Relaxed structures: P21/c As2Se3(010) on I4/m Ba2CaWO6(112)

2 cells of As2Se3(010) on 2 of Ba2CaWO6(112), with [100] along [1-10]; the film is strained by −2.0% and −3.0% in the plane and +1.6% along its normal. The learned potential PET-MAD placed the film on the substrate, for up to three pairs of terminations. DFT then relaxed up to 6 Å on each side of the interface, with the rest of the substrate held and the rest of the film rigid, and the same atoms of each slab alone.

The interface (40 As, 28 Ba, 14 Ca, 84 O, 60 Se and 14 W atoms), relaxed in r2SCAN+rVV10:
240
Lattice="0 8.3789 0 -11.8516 0 0 0 0 60.48" pbc="T T F"
O -10.387 4.168 7.587
O -7.382 4.214 7.586
O -4.461 4.168 7.587
O -1.456 4.214 7.586
W -11.848 4.184 8.649
W -5.923 4.184 8.649
O -5.957 2.238 8.839
O -0.032 2.238 8.839
Ba -8.879 2.39 8.935
Ba -2.953 2.39 8.935
Ba -8.89 5.981 8.933
Ba -2.965 5.981 8.933
O -11.81 6.133 8.854
O -5.884 6.133 8.854
Ca -11.846 8.377 8.918
Ca -5.921 8.377 8.918
O -10.49 4.155 10.223
O -7.274 4.201 10.222
O -4.564 4.155 10.223
O -1.348 4.201 10.222
O -10.209 0.049 10.327
O -4.283 0.049 10.327
O -7.562 8.356 10.327
O -1.636 8.356 10.327
Ba -11.844 2.188 11.706
Ba -5.918 2.188 11.706
Ba -11.845 6.189 11.709
Ba -5.919 6.189 11.709
O -8.932 6.461 11.723
O -3.006 6.461 11.723
O -8.842 1.911 11.777
O -2.917 1.911 11.777
Ca -8.883 4.187 11.797
Ca -2.957 4.187 11.797
W -8.883 8.374 11.757
W -2.958 8.374 11.757
O -10.242 0 13.103
O -4.316 0 13.103
O -7.526 8.325 13.103
O -1.6 8.325 13.103
O -10.489 4.189 13.349
O -7.279 4.244 13.35
O -4.563 4.189 13.349
O -1.353 4.244 13.35
Ca -11.847 0 14.708
Ca -5.922 0 14.708
Ba -8.884 2.095 14.708
Ba -2.959 2.095 14.708
O -5.96 2.269 14.67
O -0.034 2.269 14.67
W -11.847 4.189 14.708
W -5.922 4.189 14.708
O -11.809 6.11 14.746
O -5.883 6.11 14.746
Ba -8.884 6.284 14.708
Ba -2.959 6.284 14.708
O -10.49 4.135 16.066
O -4.564 4.135 16.066
O -7.28 4.189 16.066
O -1.355 4.189 16.066
O -7.527 0 16.312
O -1.601 0 16.312
O -10.243 0.054 16.312
O -4.317 0.054 16.312
O -8.924 6.458 17.632
O -2.998 6.458 17.632
W -8.886 0 17.671
W -2.96 0 17.671
O -8.847 1.921 17.709
O -2.921 1.921 17.709
Ba -11.848 2.095 17.671
Ba -5.923 2.095 17.671
Ca -8.886 4.189 17.671
Ca -2.96 4.189 17.671
Ba -11.848 6.284 17.671
Ba -5.923 6.284 17.671
O -10.244 0 19.029
O -4.319 0 19.029
O -7.528 8.325 19.029
O -1.602 8.325 19.029
O -10.491 4.189 19.275
O -7.282 4.244 19.275
O -4.565 4.189 19.275
O -1.356 4.244 19.275
Ca -11.85 0 20.634
Ca -5.924 0 20.634
Ba -8.887 2.095 20.634
Ba -2.961 2.095 20.634
O -5.962 2.269 20.595
O -0.036 2.269 20.595
W -11.85 4.189 20.634
W -5.924 4.189 20.634
Ba -8.887 6.284 20.634
Ba -2.961 6.284 20.634
O -11.811 6.11 20.672
O -5.886 6.11 20.672
O -10.492 4.135 21.992
O -4.566 4.135 21.992
O -7.283 4.189 21.992
O -1.357 4.189 21.992
O -7.529 0 22.238
O -1.603 0 22.238
O -10.245 0.054 22.238
O -4.32 0.054 22.238
Ca -8.888 4.189 23.534
Ca -2.964 4.199 23.531
O -8.92 6.468 23.547
O -2.973 6.475 23.549
W -2.969 0.005 23.596
O -2.921 1.917 23.597
Ba -11.848 2.087 23.552
Ba -5.932 2.164 23.583
Ba -5.933 6.241 23.601
Ba -0.015 6.324 23.564
W -8.878 8.372 23.619
O -8.89 1.905 23.674
O -10.657 4.3 24.928
O -4.653 4.241 24.954
O -10.236 8.315 25.03
O -7.551 8.329 25.041
O -4.268 8.375 25.035
O -1.603 8.352 25.003
O -7.32 4.276 25.062
O -1.517 4.245 25.241
O -5.911 2.264 26.296
O -0.014 2.284 26.293
Ba -2.959 2.285 26.38
W -11.762 4.205 26.424
Ba -2.97 6.08 26.444
O -5.895 6.153 26.44
W -5.912 4.2 26.496
Ba -8.773 6.096 26.546
O -0.133 6.106 26.534
Ca -11.848 0.015 26.558
Ca -5.892 0.022 26.555
Ba -8.791 2.257 26.589
O -10.336 4.175 27.53
O -7.337 4.146 27.622
O -4.401 4.166 27.56
O -1.351 3.988 27.899
Se -11.247 1.645 29.252
Se -6.514 1.564 29.282
As -1.11 3.509 29.604
Se -6.405 5.915 29.637
Se -2.946 1.797 29.807
Se -11.247 5.877 29.779
As -4.82 3.363 29.867
As -4.56 7.297 30.172
As -1.243 7.293 30.252
Se -8.905 7.919 30.573
Se -8.824 3.905 30.775
Se -2.907 5.744 31.149
As -7.224 1.052 31.516
As -10.601 1.219 31.541
As -7.077 5.196 31.858
As -10.531 5.135 32.045
Se -5.373 3.509 32.241
Se -5.333 8.095 32.275
Se -0.563 8.18 32.362
Se -0.245 3.508 32.602
Se -8.378 3.536 34.426
Se -8.378 7.725 34.426
Se -3.092 3.504 34.747
Se -3.092 7.693 34.747
As -10.066 2.017 35.314
As -10.066 6.207 35.314
Se -5.694 1.332 35.541
Se -5.694 5.521 35.541
As -1.441 1.964 35.569
As -1.441 6.153 35.569
Se -11.619 3.417 36.579
As -7.362 4.063 36.552
Se -11.619 7.606 36.579
As -7.362 8.253 36.552
As -4.146 4.111 36.807
As -4.146 8.301 36.807
Se -9.009 1.412 37.374
Se -9.009 5.602 37.374
Se -2.455 1.437 37.696
Se -2.455 5.627 37.696
Se -6.057 1.618 39.485
Se -6.057 5.807 39.485
Se -11.342 1.652 39.802
Se -11.342 5.841 39.802
As -4.374 3.14 40.376
As -4.374 7.329 40.376
As -1.146 3.188 40.628
Se -8.74 3.833 40.6
As -1.146 7.377 40.628
Se -8.74 8.022 40.6
As -7.066 1.094 41.616
Se -2.821 1.734 41.642
As -7.066 5.283 41.616
Se -2.821 5.924 41.642
As -10.297 1.042 41.867
As -10.297 5.232 41.867
Se -5.413 3.749 42.443
Se -5.413 7.939 42.443
Se -0.135 3.715 42.757
Se -0.135 7.905 42.757
Se -8.378 3.536 44.562
Se -8.378 7.725 44.562
Se -3.092 3.504 44.884
Se -3.092 7.693 44.884
As -10.066 2.017 45.451
As -10.066 6.207 45.451
Se -5.694 1.332 45.678
As -1.441 1.964 45.706
Se -5.694 5.521 45.678
As -1.441 6.153 45.706
Se -11.619 3.417 46.716
As -7.362 4.063 46.689
Se -11.619 7.606 46.716
As -7.362 8.253 46.689
As -4.146 4.111 46.944
As -4.146 8.301 46.944
Se -9.009 1.412 47.511
Se -9.009 5.602 47.511
Se -2.455 1.437 47.833
Se -2.455 5.627 47.833
Se -6 1.805 49.699
Se -6 5.994 49.699
Se -11.269 1.819 49.925
Se -11.269 6.008 49.925
As -4.307 3.32 50.597
As -4.307 7.509 50.597
As -1.081 3.363 50.764
Se -8.664 3.987 50.805
As -1.081 7.552 50.764
Se -8.664 8.177 50.805
As -7.002 1.254 51.81
Se -2.741 1.895 51.79
As -7.002 5.443 51.81
Se -2.741 6.085 51.79
As -10.256 1.229 52
As -10.256 5.419 52
Se -5.337 3.905 52.668
Se -5.337 8.095 52.668
Se -0.079 3.887 52.869
Se -0.079 8.076 52.869

The strained slab of P21/c As2Se3(010) alone (40 As and 60 Se atoms), relaxed in r2SCAN+rVV10:
100
Lattice="0 8.3789 0 -11.8516 0 0 0 0 38.4" pbc="T T F"
Se -6.117 2.02 7.477
Se -6.118 6.209 7.475
Se -11.324 2.043 7.674
Se -11.324 6.233 7.672
As -4.419 3.522 8.322
As -4.42 7.71 8.322
Se -8.741 0.03 8.53
As -1.168 3.558 8.518
Se -8.741 4.22 8.528
As -1.167 7.746 8.518
As -7.097 1.479 9.592
Se -2.823 2.117 9.554
As -7.096 5.667 9.591
Se -2.823 6.306 9.554
As -10.312 1.429 9.741
As -10.313 5.619 9.74
Se -5.418 4.128 10.397
Se -5.419 8.317 10.397
Se -0.177 4.123 10.625
Se -0.177 8.312 10.625
Se -8.457 3.723 12.496
Se -8.457 7.912 12.496
Se -3.171 3.691 12.818
Se -3.171 7.881 12.818
As -10.146 2.205 13.385
As -10.146 6.394 13.385
Se -5.774 1.519 13.612
As -1.521 2.151 13.64
Se -5.774 5.708 13.612
As -1.521 6.341 13.64
As -7.442 0.061 14.623
Se -11.698 3.604 14.65
As -7.442 4.25 14.623
Se -11.698 7.793 14.65
As -4.226 0.109 14.878
As -4.226 4.299 14.878
Se -9.089 1.599 15.445
Se -9.089 5.789 15.445
Se -2.534 1.625 15.767
Se -2.534 5.814 15.767
Se -6.136 1.805 17.556
Se -6.136 5.994 17.556
Se -11.422 1.839 17.873
Se -11.422 6.028 17.873
As -4.454 3.327 18.447
As -4.454 7.516 18.447
As -1.226 3.375 18.699
Se -8.82 4.02 18.671
As -1.226 7.564 18.699
Se -8.82 8.21 18.671
As -7.145 1.281 19.686
Se -2.9 1.922 19.713
As -7.145 5.47 19.686
Se -2.9 6.111 19.713
As -10.377 1.23 19.937
As -10.377 5.419 19.937
Se -5.492 3.936 20.514
Se -5.492 8.126 20.514
Se -0.215 3.902 20.827
Se -0.215 8.092 20.827
Se -8.457 3.723 22.633
Se -8.457 7.912 22.633
Se -3.171 3.691 22.954
Se -3.171 7.881 22.954
As -10.146 2.205 23.521
As -10.146 6.394 23.521
Se -5.774 1.519 23.749
Se -5.774 5.708 23.749
As -1.521 2.151 23.776
As -1.521 6.341 23.776
As -7.442 0.061 24.759
Se -11.698 3.604 24.786
As -7.442 4.25 24.759
Se -11.698 7.793 24.786
As -4.226 0.109 25.015
As -4.226 4.299 25.015
Se -9.089 1.599 25.581
Se -9.089 5.789 25.581
Se -2.534 1.625 25.903
Se -2.534 5.814 25.903
Se -6.08 1.992 27.77
Se -6.08 6.181 27.77
Se -11.349 2.006 27.996
Se -11.349 6.195 27.996
As -4.387 3.507 28.667
As -4.387 7.696 28.667
As -1.16 3.55 28.835
As -1.16 7.739 28.835
Se -8.744 4.175 28.875
Se -8.744 8.364 28.875
As -7.081 1.441 29.881
Se -2.821 2.083 29.86
As -7.081 5.63 29.881
Se -2.821 6.272 29.86
As -10.336 1.416 30.071
As -10.336 5.606 30.071
Se -5.417 4.093 30.738
Se -5.417 8.282 30.738
Se -0.159 4.074 30.94
Se -0.159 8.264 30.94

The interface (40 As, 28 Ba, 14 Ca, 84 O, 60 Se and 14 W atoms), relaxed in r2SCAN+rVV10:
240
Lattice="0 8.3789 0 -11.8516 0 0 0 0 60.48" pbc="T T F"
O -9.595 8.37 7.644
O -3.669 8.37 7.644
O -7.246 4.196 7.692
O -1.32 4.196 7.692
Ca -11.557 8.373 8.573
Ca -5.631 8.373 8.573
Ba -8.795 2.011 8.671
Ba -2.869 2.011 8.671
Ba -8.795 6.352 8.678
Ba -2.869 6.352 8.678
O -11.716 2.302 8.825
O -5.79 2.302 8.825
O -11.701 6.066 8.844
O -5.775 6.066 8.844
W -5.996 4.183 8.993
W -0.071 4.183 8.993
O -10.093 4.173 9.605
O -4.168 4.173 9.605
O -7.541 8.374 10.3
O -1.615 8.374 10.3
O -10.327 0.033 10.464
O -4.401 0.033 10.464
O -6.956 4.179 10.512
O -1.03 4.179 10.512
O -8.834 1.917 11.74
O -2.908 1.917 11.74
Ca -8.917 4.186 11.691
Ca -2.991 4.186 11.691
O -8.899 6.454 11.684
O -2.973 6.454 11.684
W -8.887 8.373 11.676
W -2.961 8.373 11.676
Ba -5.929 1.959 11.807
Ba -0.004 1.959 11.807
Ba -11.848 6.404 11.809
Ba -5.923 6.404 11.809
O -10.242 0 13.082
O -4.316 0 13.082
O -7.526 8.325 13.082
O -1.6 8.325 13.082
O -10.489 4.189 13.328
O -7.279 4.244 13.328
O -4.563 4.189 13.328
O -1.353 4.244 13.328
O -5.96 2.269 14.648
O -0.034 2.269 14.648
Ca -11.847 0 14.686
Ca -5.922 0 14.686
Ba -8.884 2.095 14.686
Ba -2.959 2.095 14.686
W -11.847 4.189 14.686
W -5.922 4.189 14.686
O -11.809 6.11 14.725
O -5.883 6.11 14.725
Ba -8.884 6.284 14.686
Ba -2.959 6.284 14.686
O -10.49 4.135 16.045
O -4.564 4.135 16.045
O -7.28 4.189 16.045
O -1.355 4.189 16.045
O -7.527 0 16.291
O -1.601 0 16.291
O -10.243 0.054 16.291
O -4.317 0.054 16.291
W -8.886 0 17.649
W -2.96 0 17.649
Ba -11.848 2.095 17.649
Ba -5.923 2.095 17.649
Ca -8.886 4.189 17.649
Ca -2.96 4.189 17.649
Ba -11.848 6.284 17.649
Ba -5.923 6.284 17.649
O -8.924 6.458 17.611
O -2.998 6.458 17.611
O -8.847 1.921 17.688
O -2.921 1.921 17.688
O -10.244 0 19.008
O -4.319 0 19.008
O -7.528 8.325 19.008
O -1.602 8.325 19.008
O -10.491 4.189 19.254
O -7.282 4.244 19.254
O -4.565 4.189 19.254
O -1.356 4.244 19.254
Ca -11.85 0 20.612
Ca -5.924 0 20.612
Ba -8.887 2.095 20.612
Ba -2.961 2.095 20.612
O -5.962 2.269 20.574
O -0.036 2.269 20.574
W -11.85 4.189 20.612
W -5.924 4.189 20.612
Ba -8.887 6.284 20.612
Ba -2.961 6.284 20.612
O -11.811 6.11 20.65
O -5.886 6.11 20.65
O -10.492 4.135 21.97
O -4.566 4.135 21.97
O -7.283 4.189 21.971
O -1.357 4.189 21.971
O -7.529 0 22.217
O -1.603 0 22.217
O -10.245 0.054 22.217
O -4.32 0.054 22.217
Ba -5.89 1.97 23.445
Ba -0.009 1.953 23.469
Ba -11.847 6.429 23.472
Ba -5.892 6.444 23.454
W -8.885 0.014 23.63
W -2.944 0.008 23.639
O -8.872 1.929 23.622
O -2.972 1.93 23.611
Ca -8.87 4.198 23.592
Ca -2.94 4.193 23.622
O -8.938 6.467 23.576
O -3.013 6.463 23.563
O -10.894 4.168 24.671
O -4.978 4.219 24.71
O -1.491 8.371 24.796
O -7.483 8.352 24.902
O -10.206 0.01 25.029
O -4.306 0 25.002
O -1.793 4.174 25.743
O -7.854 4.231 25.764
O -6.166 2.311 26.235
W -11.792 4.187 26.222
W -5.97 4.206 26.211
O -6.153 6.103 26.291
O -0.087 6.079 26.275
O -0.055 2.296 26.365
Ca -6.013 0.008 26.609
Ba -8.982 2.077 26.653
Ba -8.984 6.39 26.651
Ca -0.301 8.353 26.724
Ba -3.091 2.07 26.764
Ba -3.1 6.283 26.764
O -4.795 4.2 27.543
O -10.453 4.252 27.455
O -2.287 8.363 27.52
O -7.87 0.057 27.973
Se -5.71 1.967 29.314
Se -0.753 6.245 29.306
Se -0.912 2.445 29.42
Se -5.576 6.499 29.597
As -7.479 0.264 29.708
As -11.022 0.763 29.678
As -7.351 4.865 29.91
As -10.91 4.633 30.094
Se -9.16 2.106 30.258
Se -3.205 0.02 30.61
Se -3.331 4.198 30.651
Se -9.126 6.306 30.718
As -1.5 6.92 31.504
As -5.023 2.49 31.578
As -1.626 2.829 31.692
Se -11.521 0.098 31.91
As -4.875 7.125 31.915
Se -6.796 4.09 32.111
Se -11.696 4.353 32.335
Se -6.47 0.278 32.626
Se -2.76 0.255 34.341
Se -2.76 4.444 34.341
Se -9.325 0.286 34.662
Se -9.325 4.476 34.662
As -4.448 1.773 35.23
As -4.448 5.962 35.23
As -7.675 1.826 35.484
Se -0.076 2.459 35.457
As -7.675 6.016 35.484
Se -0.076 6.648 35.457
Se -6.001 0.373 36.495
As -1.744 3.917 36.468
Se -6.001 4.563 36.495
As -1.744 8.106 36.468
As -10.38 3.868 36.723
As -10.38 8.058 36.723
Se -3.391 2.378 37.29
Se -3.391 6.568 37.29
Se -8.688 2.353 37.611
Se -8.688 6.542 37.611
Se -0.439 2.173 39.4
Se -0.439 6.362 39.4
Se -5.725 2.139 39.717
Se -5.725 6.328 39.717
As -10.608 0.651 40.291
As -10.608 4.84 40.291
As -7.38 0.603 40.544
Se -3.122 4.147 40.516
As -7.38 4.792 40.544
Se -3.122 8.336 40.516
As -1.447 2.697 41.531
As -1.447 6.886 41.531
Se -9.054 2.056 41.557
Se -9.054 6.245 41.557
As -4.679 2.748 41.782
As -4.679 6.937 41.782
Se -11.646 0.041 42.359
Se -11.646 4.231 42.359
Se -6.369 0.075 42.672
Se -6.369 4.265 42.672
Se -2.76 0.255 44.477
Se -2.76 4.444 44.477
Se -9.325 0.286 44.799
Se -9.325 4.476 44.799
As -4.448 1.773 45.366
As -4.448 5.962 45.366
As -7.675 1.826 45.621
Se -0.076 2.459 45.593
As -7.675 6.016 45.621
Se -0.076 6.648 45.593
Se -6.001 0.373 46.631
As -1.744 3.917 46.604
Se -6.001 4.563 46.631
As -1.744 8.106 46.604
As -10.38 3.868 46.859
As -10.38 8.058 46.859
Se -3.391 2.378 47.426
Se -3.391 6.568 47.426
Se -8.688 2.353 47.748
Se -8.688 6.542 47.748
Se -0.382 1.986 49.614
Se -0.382 6.175 49.614
Se -5.651 1.972 49.841
Se -5.651 6.161 49.841
As -10.541 0.471 50.512
As -10.541 4.66 50.512
As -7.314 0.428 50.68
Se -3.046 3.993 50.72
As -7.314 4.617 50.68
Se -3.046 8.182 50.72
Se -8.975 1.895 51.705
As -1.383 2.537 51.726
Se -8.975 6.084 51.705
As -1.383 6.726 51.726
As -4.638 2.561 51.915
As -4.638 6.751 51.915
Se -11.57 4.074 52.583
Se -11.57 8.264 52.583
Se -6.313 4.093 52.785
Se -6.313 8.282 52.785
